Relaxed structures: P6/mmm HfB2(0001) on Fm-3m Ca(100)

9 cells of HfB2(0001) on 5 of Ca(100), with [1-100] along [001]; the film is strained by +2.4% and −1.5% in the plane and +0.1% along its normal. The learned potential PET-MAD placed the film on the substrate, for up to three pairs of terminations. DFT then relaxed up to 6 Å on each side of the interface, with the rest of the substrate held and the rest of the film rigid, and the same atoms of each slab alone.

The interface (72 B, 25 Ca and 36 Hf atoms), relaxed in r2SCAN+rVV10:
133
Lattice="3.928 3.928 0 -11.7839 7.8559 0 0 0 38.4" pbc="T T F"
Ca -3.929 3.919 6.519
Ca -0.001 3.919 6.519
Ca -7.857 7.847 6.519
Ca -3.929 7.847 6.519
Ca -7.857 11.775 6.519
Ca -1.967 1.96 9.203
Ca 1.961 1.96 9.203
Ca -5.895 5.888 9.203
Ca -1.967 5.888 9.203
Ca -5.895 9.816 9.203
Ca 0 0 11.963
Ca -3.928 3.928 11.963
Ca 0 3.928 11.963
Ca -7.856 7.856 11.963
Ca -3.928 7.856 11.963
Ca 1.965 1.965 14.622
Ca -1.95 1.95 14.775
Ca -5.917 5.918 14.767
Ca -1.938 5.869 14.767
Ca -5.905 9.835 14.775
Ca 0.004 0.004 17.806
Ca 0.463 3.475 17.784
Ca -4.1 4.107 17.824
Ca -3.749 7.686 17.824
Ca -8.31 8.317 17.784
B 1.315 1.314 19.785
B -0.442 1.771 19.83
B 2.623 2.622 19.785
B 2.166 4.379 19.83
B -6.107 4.803 19.83
B -3.051 5.675 19.829
B -4.794 6.117 19.83
B -1.738 6.989 19.83
B -10.013 7.413 19.83
B -7.404 10.021 19.83
B -0.895 3.499 19.927
B -2.597 3.931 19.907
B 0.438 4.833 19.927
B -7.852 5.258 19.908
B 0.006 6.534 19.907
B -8.284 6.96 19.927
B -5.249 7.861 19.908
B -6.95 8.293 19.926
Hf 0.005 0.004 21.524
Hf 0.883 3.054 21.538
Hf -4.363 4.372 21.549
Hf -3.483 7.42 21.549
Hf -8.73 8.739 21.538
Hf -2.173 2.182 21.565
Hf -1.31 5.247 21.561
Hf -6.536 6.545 21.561
Hf -5.673 9.61 21.565
B 1.311 1.311 23.279
B -0.426 1.749 23.282
B -3.927 2.62 23.287
B 2.626 2.625 23.279
B -0.87 3.491 23.284
B -2.611 3.935 23.286
B 2.187 4.363 23.282
B -6.108 4.802 23.287
B 0.446 4.805 23.284
B -7.848 5.244 23.286
B -3.054 5.676 23.287
B -4.792 6.116 23.287
B -8.292 6.986 23.284
B -1.739 6.991 23.286
B -10.033 7.428 23.282
B -5.236 7.857 23.286
B -6.977 8.301 23.284
B -7.421 10.043 23.282
Hf 0.005 0.004 25.014
Hf -2.177 2.186 25.014
Hf 0.878 3.059 25.014
Hf -4.36 4.368 25.014
Hf -1.305 5.241 25.014
Hf -6.542 6.55 25.014
Hf -3.487 7.423 25.014
Hf -8.724 8.732 25.014
Hf -5.669 9.605 25.014
B 1.311 1.31 26.754
B -0.428 1.752 26.753
B -3.926 2.619 26.754
B -0.871 3.492 26.754
B -2.61 3.934 26.753
B 2.184 4.365 26.754
B -6.108 4.802 26.754
B 0.445 4.807 26.753
B -7.847 5.244 26.753
B -3.053 5.675 26.754
B -4.792 6.117 26.753
B -8.29 6.984 26.754
B -1.737 6.99 26.753
B -10.029 7.426 26.753
B -5.235 7.857 26.754
B -6.974 8.299 26.753
B -7.418 10.039 26.754
B -9.156 10.481 26.753
Hf 0.003 0.004 28.482
Hf -2.179 2.186 28.482
Hf 0.876 3.059 28.482
Hf -4.361 4.368 28.482
Hf -1.306 5.241 28.482
Hf -6.543 6.55 28.482
Hf -3.488 7.423 28.482
Hf -8.726 8.732 28.482
Hf -5.671 9.605 28.482
B 1.308 1.307 30.189
B -0.429 1.751 30.189
B 2.626 2.624 30.189
B -0.874 3.489 30.189
B -2.612 3.933 30.189
B 2.181 4.362 30.189
B -6.111 4.798 30.189
B 0.443 4.806 30.189
B -7.849 5.243 30.189
B -3.056 5.671 30.189
B -4.794 6.116 30.189
B -0.001 6.544 30.189
B -8.293 6.981 30.189
B -1.739 6.989 30.189
B -10.031 7.425 30.189
B -5.238 7.854 30.189
B -6.976 8.298 30.189
B -7.42 10.036 30.189
Hf 0.004 0.004 31.9
Hf -2.178 2.186 31.9
Hf 0.877 3.059 31.9
Hf -4.36 4.368 31.9
Hf -1.305 5.241 31.9
Hf -6.542 6.551 31.9
Hf -3.487 7.424 31.9
Hf -8.725 8.733 31.9
Hf -5.669 9.606 31.9

The strained slab of P6/mmm HfB2(0001) alone (72 B and 36 Hf atoms), relaxed in r2SCAN+rVV10:
108
Lattice="3.928 3.928 0 -11.7839 7.8559 0 0 0 25.6" pbc="T T F"
B 1.298 1.299 6.77
B -0.414 1.767 6.77
B 2.641 2.64 6.77
B -0.884 3.482 6.77
B -2.597 3.949 6.77
B 2.171 4.354 6.77
B -6.122 4.791 6.77
B 0.458 4.822 6.77
B -7.834 5.258 6.77
B -3.067 5.664 6.77
B -4.779 6.131 6.77
B -0.012 6.537 6.77
B -8.304 6.973 6.77
B -1.724 7.004 6.77
B -10.016 7.44 6.77
B -5.249 7.846 6.77
B -6.961 8.313 6.77
B -7.431 10.028 6.77
Hf 0.005 0.006 8.379
Hf -2.177 2.188 8.379
Hf 0.878 3.061 8.379
Hf -4.359 4.37 8.379
Hf -1.304 5.243 8.379
Hf -6.541 6.552 8.379
Hf -3.486 7.425 8.379
Hf -8.724 8.734 8.379
Hf -5.669 9.607 8.379
B 1.311 1.312 10.15
B -0.428 1.754 10.15
B -3.926 2.621 10.15
B 2.627 2.627 10.15
B -0.871 3.494 10.15
B -2.61 3.936 10.15
B 2.184 4.367 10.15
B -6.108 4.803 10.15
B 0.445 4.809 10.15
B -7.848 5.246 10.15
B -3.053 5.676 10.15
B -4.793 6.119 10.15
B -8.29 6.986 10.15
B -1.738 6.991 10.15
B -10.03 7.428 10.15
B -5.235 7.859 10.15
B -6.975 8.301 10.15
B -7.417 10.041 10.15
Hf 0.005 0.006 11.887
Hf -2.177 2.188 11.887
Hf 0.878 3.061 11.887
Hf -4.359 4.37 11.887
Hf -1.304 5.243 11.887
Hf -6.541 6.552 11.887
Hf -3.486 7.425 11.887
Hf -8.724 8.734 11.887
Hf -5.669 9.607 11.887
B 1.312 1.312 13.627
B -0.427 1.754 13.626
B -3.925 2.621 13.627
B 2.628 2.627 13.626
B -0.87 3.494 13.627
B -2.609 3.936 13.626
B 2.185 4.367 13.627
B -6.108 4.803 13.627
B 0.446 4.809 13.626
B -7.846 5.246 13.626
B -3.053 5.676 13.627
B -4.791 6.119 13.626
B -8.29 6.986 13.627
B -1.736 6.992 13.626
B -10.029 7.428 13.626
B -5.235 7.859 13.627
B -6.974 8.301 13.626
B -7.417 10.041 13.627
Hf 0.004 0.005 15.355
Hf -2.179 2.188 15.355
Hf 0.876 3.06 15.355
Hf -4.361 4.37 15.355
Hf -1.306 5.243 15.355
Hf -6.543 6.552 15.355
Hf -3.488 7.425 15.355
Hf -8.725 8.734 15.355
Hf -5.67 9.607 15.355
B 1.309 1.309 17.061
B -0.429 1.753 17.062
B 2.626 2.626 17.062
B -0.873 3.491 17.061
B -2.611 3.935 17.062
B 2.182 4.364 17.061
B -6.111 4.8 17.061
B 0.444 4.808 17.062
B -7.848 5.245 17.062
B -3.055 5.673 17.061
B -4.793 6.118 17.062
B 0 6.546 17.061
B -8.293 6.982 17.061
B -1.738 6.991 17.062
B -10.031 7.427 17.062
B -5.238 7.855 17.061
B -6.975 8.3 17.062
B -7.42 10.038 17.061
Hf 0.005 0.006 18.773
Hf -2.177 2.188 18.773
Hf 0.878 3.061 18.773
Hf -4.36 4.37 18.773
Hf -1.305 5.243 18.773
Hf -6.542 6.552 18.773
Hf -3.487 7.425 18.773
Hf -8.724 8.735 18.773
Hf -5.669 9.608 18.773

The interface (72 B, 25 Ca and 36 Hf atoms), relaxed in r2SCAN+rVV10:
133
Lattice="3.928 3.928 0 -11.7839 7.8559 0 0 0 40.32" pbc="T T F"
Ca -3.929 3.919 7.145
Ca -0.001 3.919 7.145
Ca -7.857 7.847 7.145
Ca -3.929 7.847 7.145
Ca -7.857 11.775 7.145
Ca -1.967 1.96 9.829
Ca 1.961 1.96 9.829
Ca -5.895 5.888 9.829
Ca -1.967 5.888 9.829
Ca -5.895 9.816 9.829
Ca 0 0 12.589
Ca -3.928 3.928 12.589
Ca 0 3.928 12.589
Ca -7.856 7.856 12.589
Ca -3.928 7.856 12.589
Ca -1.959 1.969 15.37
Ca 1.968 1.967 15.372
Ca -5.888 5.895 15.375
Ca -1.958 5.898 15.371
Ca -5.886 9.827 15.374
Ca 0.005 0.019 18.275
Ca -3.911 3.929 18.274
Ca 0.01 3.938 18.27
Ca -7.852 7.865 18.274
Ca -3.909 7.867 18.274
Hf -0.42 2.386 21.241
Hf 2.624 3.26 21.247
Hf -2.564 4.607 21.245
Hf 0.481 5.481 21.24
Hf -7.826 5.898 21.238
Hf -4.794 6.745 21.249
Hf -1.727 7.637 21.241
Hf -9.998 8.086 21.24
Hf -6.929 8.978 21.247
B 0.025 0.654 22.934
B 1.339 1.969 22.93
B -2.153 2.844 22.93
B -3.892 3.284 22.933
B 0.897 3.712 22.932
B -0.836 4.155 22.932
B -4.337 5.019 22.932
B 2.214 5.024 22.93
B -6.08 5.46 22.931
B -1.278 5.897 22.93
B -3.024 6.336 22.93
B -6.521 7.206 22.931
B -8.256 7.648 22.934
B -3.468 8.075 22.934
B -5.202 8.517 22.931
B -8.699 9.386 22.93
B -5.643 10.263 22.931
B -7.387 10.703 22.931
Hf -0.406 2.405 24.673
Hf 2.648 3.278 24.673
Hf -2.588 4.589 24.673
Hf 0.467 5.462 24.673
Hf -7.826 5.897 24.673
Hf -4.771 6.769 24.673
Hf -1.716 7.643 24.673
Hf -10.008 8.08 24.673
Hf -6.952 8.954 24.673
B 0.026 0.657 26.401
B 1.343 1.972 26.4
B -2.156 2.839 26.401
B -3.895 3.281 26.4
B 0.899 3.712 26.401
B -0.84 4.154 26.4
B -4.338 5.021 26.401
B 2.215 5.027 26.4
B -6.077 5.464 26.4
B -1.283 5.894 26.401
B -3.022 6.336 26.4
B -6.52 7.204 26.401
B -8.259 7.646 26.4
B -3.465 8.076 26.401
B -5.204 8.519 26.4
B -8.703 9.386 26.401
B -5.647 10.259 26.401
B -7.386 10.701 26.4
Hf -0.407 2.406 28.14
Hf 2.648 3.278 28.14
Hf -2.59 4.588 28.14
Hf 0.465 5.461 28.14
Hf -7.827 5.897 28.14
Hf -4.772 6.77 28.14
Hf -1.717 7.643 28.14
Hf -10.009 8.079 28.14
Hf -6.954 8.952 28.14
B 0.026 0.655 29.857
B 1.343 1.971 29.857
B -2.156 2.837 29.857
B -3.894 3.28 29.857
B 0.899 3.71 29.857
B -0.839 4.153 29.857
B -4.338 5.019 29.857
B 2.216 5.026 29.857
B -6.076 5.462 29.857
B -1.283 5.892 29.857
B -3.021 6.335 29.857
B -6.52 7.201 29.857
B -8.258 7.645 29.857
B -3.465 8.074 29.857
B -5.203 8.518 29.857
B -8.703 9.384 29.857
B -5.647 10.257 29.857
B -7.385 10.7 29.857
Hf -0.408 2.404 31.602
Hf 2.647 3.277 31.602
Hf -2.59 4.586 31.602
Hf 0.465 5.459 31.602
Hf -7.827 5.896 31.602
Hf -4.772 6.768 31.602
Hf -1.717 7.641 31.602
Hf -10.009 8.078 31.602
Hf -6.954 8.951 31.602
B 0.023 0.649 33.2
B 1.35 1.977 33.199
B -2.159 2.831 33.2
B -3.887 3.286 33.199
B 0.896 3.704 33.2
B -0.832 4.159 33.199
B -4.341 5.013 33.2
B 2.223 5.032 33.199
B -6.069 5.468 33.199
B -1.286 5.886 33.2
B -3.014 6.341 33.199
B -6.524 7.195 33.2
B -8.251 7.65 33.199
B -3.468 8.068 33.2
B -5.196 8.523 33.199
B -8.706 9.377 33.2
B -5.651 10.25 33.2
B -7.378 10.705 33.199

The strained slab of P6/mmm HfB2(0001) alone (72 B and 36 Hf atoms), relaxed in r2SCAN+rVV10:
108
Lattice="3.928 3.928 0 -11.7839 7.8559 0 0 0 25.6" pbc="T T F"
Hf -0.404 2.407 6.835
Hf 2.651 3.28 6.835
Hf -2.586 4.589 6.835
Hf 0.469 5.462 6.835
Hf -7.824 5.899 6.835
Hf -4.768 6.772 6.835
Hf -1.713 7.645 6.835
Hf -10.006 8.081 6.835
Hf -6.951 8.954 6.835
B 0.029 0.659 8.507
B 1.345 1.973 8.507
B -2.153 2.841 8.507
B -3.892 3.283 8.507
B 0.902 3.714 8.507
B -0.837 4.156 8.507
B -4.335 5.023 8.507
B 2.218 5.029 8.507
B -6.074 5.465 8.507
B -1.28 5.896 8.507
B -3.019 6.338 8.507
B -6.518 7.205 8.507
B -8.257 7.647 8.507
B -3.463 8.078 8.507
B -5.202 8.52 8.507
B -8.7 9.388 8.507
B -5.645 10.261 8.507
B -7.384 10.702 8.507
Hf -0.404 2.407 10.247
Hf 2.651 3.28 10.247
Hf -2.586 4.589 10.247
Hf 0.469 5.462 10.247
Hf -7.824 5.899 10.247
Hf -4.768 6.772 10.247
Hf -1.713 7.645 10.247
Hf -10.006 8.081 10.247
Hf -6.951 8.954 10.247
B 0.029 0.659 11.974
B 1.345 1.974 11.974
B -2.153 2.841 11.974
B -3.892 3.283 11.974
B 0.902 3.714 11.974
B -0.837 4.156 11.974
B -4.335 5.023 11.974
B 2.218 5.029 11.974
B -6.074 5.465 11.974
B -1.28 5.896 11.974
B -3.019 6.338 11.974
B -6.518 7.205 11.974
B -8.256 7.647 11.974
B -3.462 8.078 11.974
B -5.201 8.52 11.974
B -8.7 9.387 11.974
B -5.645 10.26 11.974
B -7.384 10.703 11.974
Hf -0.405 2.407 13.713
Hf 2.65 3.28 13.713
Hf -2.587 4.589 13.713
Hf 0.468 5.462 13.713
Hf -7.824 5.899 13.713
Hf -4.769 6.771 13.713
Hf -1.714 7.644 13.713
Hf -10.006 8.081 13.713
Hf -6.951 8.954 13.713
B 0.029 0.656 15.43
B 1.346 1.973 15.43
B -2.153 2.839 15.43
B -3.891 3.282 15.43
B 0.902 3.712 15.43
B -0.836 4.155 15.43
B -4.335 5.021 15.43
B 2.219 5.028 15.43
B -6.073 5.464 15.43
B -1.28 5.894 15.43
B -3.018 6.337 15.43
B -6.517 7.203 15.43
B -8.256 7.646 15.43
B -3.462 8.076 15.43
B -5.201 8.519 15.43
B -8.7 9.385 15.43
B -5.645 10.258 15.43
B -7.383 10.701 15.43
Hf -0.405 2.406 17.175
Hf 2.65 3.279 17.175
Hf -2.587 4.588 17.175
Hf 0.468 5.461 17.175
Hf -7.824 5.897 17.175
Hf -4.769 6.77 17.175
Hf -1.714 7.643 17.175
Hf -10.007 8.079 17.175
Hf -6.951 8.952 17.175
B 0.026 0.65 18.774
B 1.353 1.978 18.773
B -2.156 2.832 18.774
B -3.884 3.288 18.773
B 0.899 3.705 18.774
B -0.829 4.16 18.773
B -4.338 5.015 18.774
B 2.226 5.033 18.773
B -6.066 5.47 18.773
B -1.283 5.887 18.774
B -3.011 6.343 18.773
B -6.521 7.197 18.774
B -8.249 7.652 18.773
B -3.466 8.07 18.774
B -5.194 8.525 18.773
B -8.703 9.379 18.774
B -5.648 10.252 18.774
B -7.376 10.707 18.773
